Relaxed structures: P63/mmc MoS2(0001) on Pnma MoO3(100)

5 cells of MoS2(0001) on 3 of MoO3(100), with [1-100] along [011]; the film is strained by +2.9% and −3.9% in the plane and +1.0% along its normal. The learned potential PET-MAD placed the film on the substrate, for up to three pairs of terminations. DFT then relaxed up to 6 Å on each side of the interface, with the rest of the substrate held and the rest of the film rigid, and the same atoms of each slab alone.

The interface (38 Mo, 54 O and 40 S atoms), relaxed in r2SCAN+rVV10:
132
Lattice="3.6869 3.9015 0 -7.3737 3.9015 0 0 0 57.6" pbc="T T F"
O -6.455 4.014 6.629
O -2.768 4.014 6.629
O 0.919 4.014 6.629
Mo -6.454 4.184 8.285
Mo -2.767 4.184 8.285
Mo 0.919 4.184 8.285
O -2.769 2.015 8.502
O 0.918 2.015 8.502
O -2.769 5.917 8.502
O -4.612 3.886 8.826
O -0.925 3.886 8.826
O 2.762 3.886 8.826
O -6.456 3.903 10.663
O -2.769 3.903 10.663
O 0.917 3.903 10.663
O -0.927 1.88 10.963
O -4.614 5.781 10.963
O -0.927 5.781 10.963
Mo -4.61 3.609 11.191
Mo -0.923 3.609 11.191
Mo 2.764 3.609 11.191
O -4.609 3.767 12.856
O -0.922 3.767 12.856
O 2.765 3.767 12.856
O -2.765 1.817 13.45
O 0.922 1.817 13.45
O -2.765 5.718 13.45
Mo -2.765 1.651 15.117
Mo 0.922 1.651 15.117
Mo -2.765 5.553 15.117
O -6.452 3.819 15.339
O -2.765 3.819 15.339
O 0.922 3.819 15.339
O -0.922 1.95 15.647
O -4.609 5.852 15.647
O -0.922 5.852 15.647
O -2.765 1.951 17.467
O 0.922 1.951 17.467
O -2.765 5.853 17.467
O -4.609 3.984 17.776
O -0.922 3.984 17.776
O 2.765 3.984 17.776
Mo -0.922 2.25 17.998
Mo -4.609 6.152 17.998
Mo -0.922 6.152 17.998
O -0.922 2.085 19.664
O -4.609 5.986 19.664
O -0.922 5.986 19.664
O -6.452 4.035 20.259
O -2.765 4.035 20.259
O 0.922 4.035 20.259
Mo -6.453 4.199 21.92
Mo -2.767 4.198 21.92
Mo 0.92 4.198 21.921
O -2.766 2.026 22.147
O 0.92 2.027 22.148
O -2.767 5.928 22.149
O -4.61 3.908 22.453
O -0.924 3.9 22.456
O 2.763 3.904 22.456
O -6.451 3.89 24.272
O -2.764 3.897 24.294
O 0.928 3.891 24.275
O -0.917 1.876 24.612
O -4.606 5.768 24.617
O -0.922 5.772 24.572
Mo -4.61 3.605 24.813
Mo -0.917 3.616 24.812
Mo 2.769 3.609 24.812
O -4.643 3.737 26.478
O -0.897 3.799 26.473
O 2.774 3.788 26.472
S -1.555 2.492 29.267
S 1.392 3.276 29.267
S -6.708 4.062 29.264
S -3.758 4.847 29.266
S -0.813 5.624 29.264
Mo 0.171 1.958 30.826
Mo -4.987 3.524 30.822
Mo -2.038 4.302 30.823
Mo 0.907 5.08 30.826
Mo -4.252 6.645 30.823
S -1.553 2.499 32.382
S 1.398 3.278 32.383
S -6.711 4.059 32.381
S -3.761 4.843 32.38
S -0.815 5.622 32.381
S 0.175 1.915 35.467
S -4.987 3.475 35.467
S -2.037 4.256 35.467
S 0.912 5.036 35.467
S -4.25 6.596 35.467
Mo -1.549 2.452 37.027
Mo 1.401 3.232 37.027
Mo -6.71 4.012 37.027
Mo -3.761 4.793 37.027
Mo -0.811 5.573 37.027
S 0.175 1.916 38.587
S -4.987 3.476 38.587
S -2.037 4.257 38.587
S 0.912 5.037 38.587
S -4.249 6.598 38.587
S -1.546 2.449 41.731
S 1.404 3.229 41.731
S -6.707 4.01 41.731
S -3.758 4.79 41.731
S -0.808 5.57 41.731
Mo 0.177 1.912 43.29
Mo -4.984 3.473 43.29
Mo -2.035 4.253 43.29
Mo 0.914 5.034 43.29
Mo -4.247 6.594 43.29
S -1.547 2.449 44.85
S 1.402 3.229 44.85
S -6.709 4.009 44.85
S -3.759 4.79 44.85
S -0.81 5.57 44.85
S 0.168 1.907 47.911
S -4.994 3.467 47.911
S -2.044 4.248 47.911
S 0.905 5.028 47.911
S -4.256 6.588 47.911
Mo -1.556 2.447 49.471
Mo 1.394 3.227 49.471
Mo -6.717 4.008 49.471
Mo -3.768 4.788 49.471
Mo -0.819 5.568 49.471
S 0.166 1.911 51.032
S -4.995 3.471 51.032
S -2.046 4.252 51.032
S 0.904 5.032 51.032
S -4.258 6.592 51.032

The strained slab of P63/mmc MoS2(0001) alone (20 Mo and 40 S atoms), relaxed in r2SCAN+rVV10:
60
Lattice="3.6869 3.9015 0 -7.3737 3.9015 0 0 0 35.84" pbc="T T F"
S -1.541 2.461 7.048
S 1.408 3.241 7.048
S -6.703 4.021 7.048
S -3.753 4.801 7.048
S -0.804 5.582 7.048
Mo 0.181 1.924 8.608
Mo -4.981 3.485 8.609
Mo -2.031 4.265 8.608
Mo 0.918 5.045 8.609
Mo -4.244 6.606 8.609
S -1.543 2.465 10.168
S 1.406 3.244 10.168
S -6.705 4.025 10.168
S -3.755 4.805 10.168
S -0.806 5.586 10.168
S 0.169 1.923 13.228
S -4.993 3.483 13.228
S -2.043 4.264 13.228
S 0.906 5.044 13.228
S -4.255 6.605 13.228
Mo -1.554 2.46 14.787
Mo 1.395 3.24 14.787
Mo -6.716 4.02 14.787
Mo -3.767 4.801 14.787
Mo -0.817 5.581 14.787
S 0.169 1.924 16.348
S -4.993 3.485 16.348
S -2.043 4.265 16.348
S 0.906 5.045 16.348
S -4.255 6.606 16.348
S -1.551 2.457 19.492
S 1.398 3.237 19.492
S -6.713 4.018 19.492
S -3.764 4.798 19.492
S -0.814 5.578 19.492
Mo 0.171 1.92 21.051
Mo -4.99 3.481 21.051
Mo -2.041 4.261 21.051
Mo 0.909 5.042 21.051
Mo -4.253 6.602 21.051
S -1.553 2.457 22.611
S 1.397 3.237 22.611
S -6.715 4.017 22.611
S -3.765 4.798 22.611
S -0.816 5.578 22.611
S 0.162 1.915 25.672
S -5 3.475 25.672
S -2.05 4.256 25.672
S 0.899 5.036 25.672
S -4.262 6.597 25.672
Mo -1.562 2.455 27.232
Mo 1.388 3.235 27.232
Mo -6.723 4.016 27.232
Mo -3.774 4.796 27.232
Mo -0.824 5.576 27.232
S 0.16 1.919 28.792
S -5.001 3.479 28.792
S -2.052 4.26 28.792
S 0.898 5.04 28.792
S -4.264 6.601 28.792
